Relaxed structures from a DFT study of the 180° domain wall on (10-10) in wurtzite Al0.500Zn0.250Ti0.250N

They can include metastable forms and reference structures, such as a clean host or a free molecule. Learned potentials proposed many of the starting structures, and made any amorphous part.

The alloy with the wall at one place (54 Al, 108 N, 27 Ti and 27 Zn atoms), relaxed in r2SCAN+rVV10:
216
Lattice="10.0833 0 0 0 9.583 0 0.0003 1.5636 25.0026" pbc="T T T"
N 2.818 2.293 0.857
Al 4.698 2.296 0.944
Ti 4.699 5.538 0.948
N 2.742 8.672 0.942
Al 4.709 8.721 0.926
N 7.643 8.769 0.892
N 7.779 2.348 1.013
Al 9.754 2.388 1.007
N 7.874 5.434 0.957
Al 9.764 5.532 0.977
N 2.796 5.625 0.98
Zn 9.827 8.653 0.993
N 5.271 0.732 1.741
Ti 2.157 0.738 1.827
N 0.283 0.84 1.765
Zn 2.135 3.89 1.847
N 5.333 3.862 1.82
Al 7.261 3.966 1.848
N 5.159 7.133 1.842
Ti 7.184 0.662 1.855
N 0.155 3.942 1.876
Zn 7.261 7.085 1.9
Al 2.143 7.157 1.903
N 0.294 6.998 1.975
N 7.697 0.631 3.748
Zn 9.818 0.611 3.671
N 2.64 0.651 3.657
Zn 4.675 0.653 3.734
Ti 4.759 3.874 3.723
N 7.778 4.011 3.666
Al 9.735 4.006 3.651
N 2.787 7.124 3.72
Al 9.742 7.115 3.733
Al 4.697 7.164 3.679
N 2.849 3.956 3.766
N 7.874 7.081 3.838
Ti 7.835 2.3 4.641
N 9.896 2.421 4.601
N 0.272 5.483 4.65
N 5.315 5.548 4.589
Al 7.261 5.547 4.639
N 5.365 8.588 4.569
Al 7.195 8.618 4.65
Zn 2.045 2.255 4.676
N 5.34 2.386 4.672
Ti 2.218 5.517 4.653
N 0.27 8.592 4.675
Al 2.138 8.718 4.667
Zn 4.641 8.624 6.419
N 2.697 8.785 6.41
Ti 4.748 2.264 6.486
N 2.875 5.405 6.464
N 7.781 5.443 6.473
Ti 4.78 5.528 6.499
Al 9.734 5.511 6.481
Al 9.79 8.643 6.46
N 7.824 8.651 6.479
N 2.803 2.278 6.589
N 7.679 2.334 6.568
Zn 9.833 2.294 6.599
N 0.104 7.062 7.306
N 0.239 0.582 7.445
Al 2.146 0.644 7.391
N 5.396 0.708 7.363
Ti 7.265 0.67 7.405
Al 2.218 3.882 7.425
Al 7.225 3.927 7.449
N 0.33 4.028 7.42
Al 7.298 7.057 7.399
N 5.311 3.919 7.455
N 5.385 6.997 7.489
Zn 2.115 7.179 7.451
N 2.66 0.644 9.237
Al 9.831 0.648 9.238
N 2.829 3.82 9.191
N 7.812 3.894 9.249
Zn 9.812 7.071 9.232
Zn 4.673 0.725 9.268
N 7.871 0.72 9.284
Al 4.713 3.896 9.31
Ti 9.8 3.919 9.252
Al 4.696 7.029 9.266
N 7.697 7.055 9.261
N 2.863 7.176 9.293
N 0.301 2.258 10.061
N 5.356 2.365 10.09
Al 2.151 8.637 10.131
Ti 2.233 2.271 10.157
Al 7.192 2.314 10.209
N 0.16 5.396 10.244
Zn 2.211 5.527 10.209
N 5.317 5.47 10.178
Al 7.209 5.456 10.179
N 5.405 8.589 10.212
Ti 7.327 8.648 10.168
N 0.26 8.754 10.25
N 2.703 2.197 12.013
N 7.729 2.264 11.999
Zn 4.746 2.386 11.988
Al 4.702 5.399 11.999
Al 9.786 5.446 12.046
N 7.829 5.457 11.995
Ti 4.742 8.65 12.005
Al 9.835 8.638 12.025
N 2.801 8.655 12.014
Zn 9.762 2.304 12.051
N 2.882 5.542 12.078
N 7.865 8.692 12.069
N 0.296 7.059 12.827
N 5.407 3.977 12.912
Al 2.188 6.999 12.921
Ti 7.293 7.025 12.935
N 5.353 7.055 12.934
Al 7.262 10.326 12.921
Al 7.243 3.838 12.952
N 0.15 3.957 12.992
Zn 2.146 3.953 13
N 0.29 10.122 13.044
N 5.353 10.168 12.961
Ti 2.19 10.274 12.981
N 2.83 7.021 14.706
Zn 9.874 7.031 14.743
N 7.802 10.34 14.745
Al 9.75 3.828 14.752
Zn 4.701 3.929 14.752
N 7.835 3.862 14.786
Al 4.732 7.005 14.779
N 7.731 6.991 14.758
Ti 4.771 10.323 14.816
Al 9.759 10.327 14.806
N 2.839 10.386 14.816
N 2.718 3.859 14.975
N 0.261 2.268 15.597
N 5.368 2.238 15.743
Al 7.263 2.341 15.697
N 0.287 5.361 15.698
Al 7.214 5.4 15.706
N 5.371 5.571 15.695
N 5.166 8.64 15.66
Ti 7.825 8.65 15.729
Al 2.142 2.311 15.784
Ti 2.224 5.449 15.759
Zn 2.569 8.639 15.785
N 9.772 8.743 15.866
N 7.849 5.423 17.45
Zn 0.303 2.274 17.642
N 2.384 2.262 17.633
Al 5.344 2.316 17.622
N 7.304 2.339 17.629
Zn 5.096 5.439 17.584
Ti 9.974 5.457 17.601
Al 0.355 8.715 17.634
Ti 5.32 8.671 17.559
N 7.267 8.713 17.587
N 2.278 5.469 17.7
N 2.235 8.695 17.718
N 4.788 10.273 18.382
Al 2.848 3.83 18.54
Al 7.917 3.892 18.509
Al 2.737 7.082 18.55
N 9.743 10.186 18.512
Al 2.858 10.299 18.536
Ti 7.915 10.296 18.537
N 4.767 3.794 18.576
N 9.793 3.904 18.568
Zn 7.865 7.046 18.567
N 4.67 7.151 18.557
N 9.947 7.165 18.59
Al 5.358 3.842 20.338
N 7.276 3.965 20.314
Zn 0.403 3.884 20.425
N 2.4 3.852 20.377
Ti 0.315 7.08 20.444
N 2.277 7.061 20.435
Ti 5.35 7.103 20.372
N 7.406 10.217 20.385
Zn 0.393 10.31 20.411
N 2.419 10.296 20.373
Zn 5.356 10.279 20.376
N 7.285 7.099 20.492
Al 2.833 5.414 21.249
Al 2.937 2.286 21.289
Ti 7.873 2.3 21.293
N 9.66 2.321 21.315
N 4.754 5.44 21.259
Al 7.894 5.489 21.271
N 4.721 8.578 21.251
Al 2.86 8.723 21.27
N 4.856 2.369 21.362
N 9.766 5.567 21.442
N 9.843 8.597 21.395
Al 7.944 8.669 21.353
N 2.375 2.294 23.106
N 2.305 5.383 23.08
N 7.214 5.418 23.06
Ti 5.287 5.479 23.126
N 2.291 8.757 23.092
Zn 5.403 8.758 23.139
N 7.379 8.768 23.09
Al 5.368 2.242 23.151
Zn 0.361 2.26 23.182
N 7.29 2.264 23.211
Al 0.366 5.483 23.186
Al 0.348 8.714 23.19
Al 2.872 3.824 23.985
N 4.859 3.872 24.043
Al 7.967 10.231 24.048
N 9.815 10.192 24.026
Al 2.865 10.322 24.014
Ti 7.869 3.899 24.073
N 9.755 4.029 24.113
N 4.654 7.013 24.054
Ti 2.472 7.105 24.07
Zn 7.644 7.156 24.069
N 4.747 10.362 24.077
N 0.359 7.081 24.183
